Relaxed structures: I4/mmm VNi3(101) on P4/mmm MnIr(110)

2 cells of VNi3(101) on 2 of MnIr(110), with [010] along [001]; the film is strained by +3.3% and −2.5% in the plane and −0.6% along its normal. The learned potential PET-MAD placed the film on the substrate, for up to three pairs of terminations. DFT then relaxed up to 6 Å on each side of the interface, with the rest of the substrate held and the rest of the film rigid, and the same atoms of each slab alone.

The interface (12 Ir, 12 Mn, 24 Ni and 8 V atoms), relaxed in r2SCAN+rVV10:
56
Lattice="3.5982 0 0 0 7.7169 0 0 0 35.84" pbc="T T F"
Ir 1.799 0 6.532
Mn 0 1.929 6.532
Ir 1.799 3.859 6.532
Mn 0 5.788 6.532
Mn 0 0 8.461
Ir 1.799 1.929 8.461
Mn 0 3.859 8.461
Ir 1.799 5.788 8.461
Ir 1.799 0 10.39
Mn 0 1.929 10.39
Ir 1.799 3.859 10.39
Mn 0 5.788 10.39
Ir 1.793 1.925 12.322
Mn 3.588 3.855 12.319
Ir 1.804 5.783 12.322
Mn 0.009 7.714 12.319
Mn 3.577 1.927 14.262
Ir 1.763 3.847 14.261
Mn 0.019 5.785 14.262
Ir 1.833 7.705 14.262
Mn 0.11 0.018 16.096
Mn 3.486 3.876 16.093
Ir 1.816 1.919 16.257
Ir 1.779 5.777 16.259
Ni 1.151 3.764 17.962
Ni 2.436 7.623 17.961
V 2.867 2.246 18.457
V 0.719 6.104 18.456
Ni 0.799 0.657 19.391
Ni 2.787 4.516 19.391
Ni 0.941 2.966 20.17
Ni 2.645 6.824 20.169
Ni 2.668 1.428 20.892
Ni 0.918 5.286 20.892
V 2.714 3.715 21.695
V 0.872 7.574 21.695
Ni 0.889 2.158 22.462
Ni 2.697 6.016 22.462
Ni 2.692 0.62 23.243
Ni 0.893 4.479 23.243
Ni 2.693 2.93 24.018
Ni 0.894 6.788 24.018
V 0.893 1.361 24.778
V 2.692 5.22 24.778
Ni 0.894 3.646 25.574
Ni 2.693 7.505 25.574
Ni 2.693 2.108 26.304
Ni 0.894 5.967 26.304
Ni 0.894 0.564 27.057
Ni 2.693 4.423 27.057
V 0.895 2.836 27.953
V 2.694 6.695 27.953
Ni 2.693 1.31 28.549
Ni 0.894 5.168 28.549
Ni 2.693 3.647 29.331
Ni 0.894 7.505 29.331

The strained slab of I4/mmm VNi3(101) alone (24 Ni and 8 V atoms), relaxed in r2SCAN+rVV10:
32
Lattice="3.5982 0 0 0 7.7169 0 0 0 25.6" pbc="T T F"
Ni 0.893 3.653 7.076
Ni 2.692 7.51 7.076
V 2.692 2.156 7.827
V 0.893 6.014 7.827
Ni 0.893 0.643 8.47
Ni 2.692 4.501 8.471
Ni 0.893 2.931 9.325
Ni 2.692 6.789 9.325
Ni 2.692 1.387 10.086
Ni 0.893 5.246 10.086
V 2.692 3.693 10.87
V 0.893 7.552 10.87
Ni 0.893 2.131 11.639
Ni 2.693 5.99 11.639
Ni 2.693 0.583 12.416
Ni 0.894 4.442 12.416
Ni 2.693 2.893 13.19
Ni 0.894 6.751 13.19
V 0.893 1.324 13.951
V 2.692 5.182 13.951
Ni 0.894 3.609 14.747
Ni 2.693 7.467 14.747
Ni 2.693 2.071 15.477
Ni 0.894 5.93 15.477
Ni 0.894 0.527 16.23
Ni 2.693 4.385 16.23
V 0.895 2.799 17.126
V 2.694 6.657 17.126
Ni 2.694 1.273 17.721
Ni 0.895 5.131 17.721
Ni 2.694 3.609 18.503
Ni 0.895 7.468 18.503

The interface (12 Ir, 12 Mn, 24 Ni and 8 V atoms), relaxed in r2SCAN+rVV10:
56
Lattice="3.5982 0 0 0 7.7169 0 0 0 35.84" pbc="T T F"
Ir 1.799 0 6.51
Mn 0 1.929 6.51
Ir 1.799 3.859 6.51
Mn 0 5.788 6.51
Mn 0 0 8.439
Ir 1.799 1.929 8.439
Mn 0 3.859 8.439
Ir 1.799 5.788 8.439
Ir 1.799 0 10.368
Mn 0 1.929 10.368
Ir 1.799 3.859 10.368
Mn 0 5.788 10.368
Mn 0 0.014 12.319
Ir 1.799 1.93 12.295
Mn 0 3.848 12.301
Ir 1.799 5.794 12.29
Mn 0 5.801 14.126
Ir 1.799 0.091 14.323
Mn 0 1.933 14.275
Ir 1.799 3.787 14.268
Ir 1.799 5.787 15.888
Mn 0 3.956 16.261
Ir 1.799 1.932 16.36
Mn 0 7.571 16.539
V 0 2.045 18.026
V 1.799 5.615 18.116
Ni 1.799 0.376 18.584
Ni 0 4.258 18.849
Ni 1.799 2.702 19.523
Ni 0 6.582 19.462
Ni 0 1.131 20.262
Ni 1.799 4.993 20.403
V 1.799 7.315 21.035
V 0 3.421 21.122
Ni 1.799 1.867 21.853
Ni 0 5.741 21.868
Ni 0 0.328 22.613
Ni 1.799 4.178 22.667
Ni 0 2.64 23.413
Ni 1.799 6.498 23.413
V 1.799 1.077 24.192
V 0 4.935 24.192
Ni 1.799 3.366 24.947
Ni 0 7.224 24.947
Ni 0.001 1.81 25.725
Ni 1.8 5.668 25.725
Ni 1.8 0.271 26.463
Ni 0.001 4.129 26.463
V 1.798 2.565 27.307
V 3.598 6.424 27.307
Ni 0.001 0.979 28.036
Ni 1.8 4.838 28.036
Ni 0.001 3.313 28.792
Ni 1.8 7.171 28.792
Ni 1.8 1.796 29.405
Ni 0.001 5.654 29.405

The strained slab of I4/mmm VNi3(101) alone (24 Ni and 8 V atoms), relaxed in r2SCAN+rVV10:
32
Lattice="3.5982 0 0 0 7.7169 0 0 0 25.6" pbc="T T F"
V 3.594 1.25 7.167
V 1.795 5.108 7.167
Ni 3.594 3.652 7.749
Ni 1.795 7.511 7.749
Ni 1.795 2.118 8.468
Ni 3.594 5.976 8.468
Ni 3.594 0.544 9.324
Ni 1.795 4.403 9.324
V 3.594 2.839 10.108
V 1.795 6.698 10.108
Ni 1.795 1.274 10.867
Ni 3.594 5.133 10.867
Ni 1.795 3.584 11.636
Ni 3.594 7.442 11.636
Ni 3.594 2.041 12.418
Ni 1.795 5.9 12.418
V 1.795 0.478 13.197
V 3.594 4.337 13.197
Ni 1.795 2.767 13.952
Ni 3.594 6.626 13.952
Ni 3.595 1.211 14.73
Ni 1.796 5.069 14.73
Ni 3.595 3.531 15.469
Ni 1.796 7.389 15.469
V 1.794 1.966 16.312
V 3.593 5.825 16.312
Ni 3.595 0.381 17.041
Ni 1.796 4.239 17.041
Ni 3.595 2.714 17.797
Ni 1.796 6.572 17.797
Ni 1.796 1.197 18.411
Ni 3.595 5.055 18.411

The interface (12 Ir, 12 Mn, 24 Ni and 8 V atoms), relaxed in r2SCAN+rVV10:
56
Lattice="3.5982 0 0 0 7.7169 0 0 0 35.84" pbc="T T F"
Ir 1.799 0 6.58
Mn 0 1.929 6.58
Ir 1.799 3.859 6.58
Mn 0 5.788 6.58
Mn 0 0 8.509
Ir 1.799 1.929 8.509
Mn 0 3.859 8.509
Ir 1.799 5.788 8.509
Ir 1.799 0 10.438
Mn 0 1.929 10.438
Ir 1.799 3.859 10.438
Mn 0 5.788 10.438
Ir 1.8 1.927 12.357
Mn 0.001 3.862 12.365
Ir 1.8 5.781 12.366
Mn 0.001 7.707 12.369
Mn 0.001 1.915 14.275
Ir 1.8 3.857 14.312
Mn 0.001 5.785 14.295
Ir 1.8 7.7 14.299
Ir 1.801 1.884 16.174
Mn 0.002 3.854 16.179
Mn 0.002 7.713 16.22
Ir 1.801 5.84 16.311
Ni 1.801 3.822 17.813
Ni 0.002 1.768 17.935
V 0.002 5.9 18.224
Ni 1.801 7.635 18.192
Ni 0.002 3.789 19.162
V 1.802 1.981 19.455
Ni 0.003 0.253 19.925
Ni 1.802 4.142 20.457
Ni 1.802 6.445 20.666
Ni 0.003 2.49 21.06
Ni 1.802 0.944 21.677
Ni 0.003 4.904 21.726
V 0.003 7.145 22.317
V 1.802 3.263 22.55
Ni 0.003 1.723 23.262
Ni 1.802 5.581 23.262
Ni 1.802 0.174 24.038
Ni 0.003 4.033 24.038
Ni 1.802 2.478 24.799
Ni 0.003 6.337 24.799
V 0.003 0.907 25.558
V 1.802 4.766 25.558
Ni 0.004 3.212 26.351
Ni 1.803 7.071 26.351
Ni 1.802 1.679 27.118
Ni 0.003 5.538 27.118
Ni 0.001 0.112 27.94
Ni 1.801 3.971 27.94
V 0.003 2.444 28.615
V 1.802 6.302 28.615
Ni 1.799 0.95 29.352
Ni 0 4.808 29.352

The strained slab of I4/mmm VNi3(101) alone (24 Ni and 8 V atoms), relaxed in r2SCAN+rVV10:
32
Lattice="3.5982 0 0 0 7.7169 0 0 0 25.6" pbc="T T F"
Ni 0.001 0.943 7.048
Ni 1.8 4.801 7.048
Ni 0.001 3.263 7.841
Ni 1.8 7.121 7.841
V 1.8 1.756 8.427
V 0.001 5.614 8.426
Ni 0.001 0.18 9.339
Ni 1.8 4.039 9.339
Ni 0.001 2.507 10.109
Ni 1.8 6.366 10.109
Ni 1.8 0.971 10.842
Ni 0.001 4.83 10.842
V 1.8 3.261 11.613
V 0.001 7.119 11.612
Ni 0.001 1.7 12.416
Ni 1.8 5.558 12.416
Ni 1.801 0.152 13.191
Ni 0.001 4.01 13.191
Ni 1.801 2.455 13.953
Ni 0.002 6.314 13.953
V 0.001 0.884 14.712
V 1.8 4.743 14.712
Ni 0.002 3.19 15.505
Ni 1.801 7.048 15.505
Ni 1.8 1.657 16.272
Ni 0.001 5.515 16.272
Ni 0 0.09 17.094
Ni 1.799 3.948 17.094
V 0.001 2.421 17.768
V 1.8 6.279 17.768
Ni 1.798 0.927 18.506
Ni 3.597 4.785 18.506
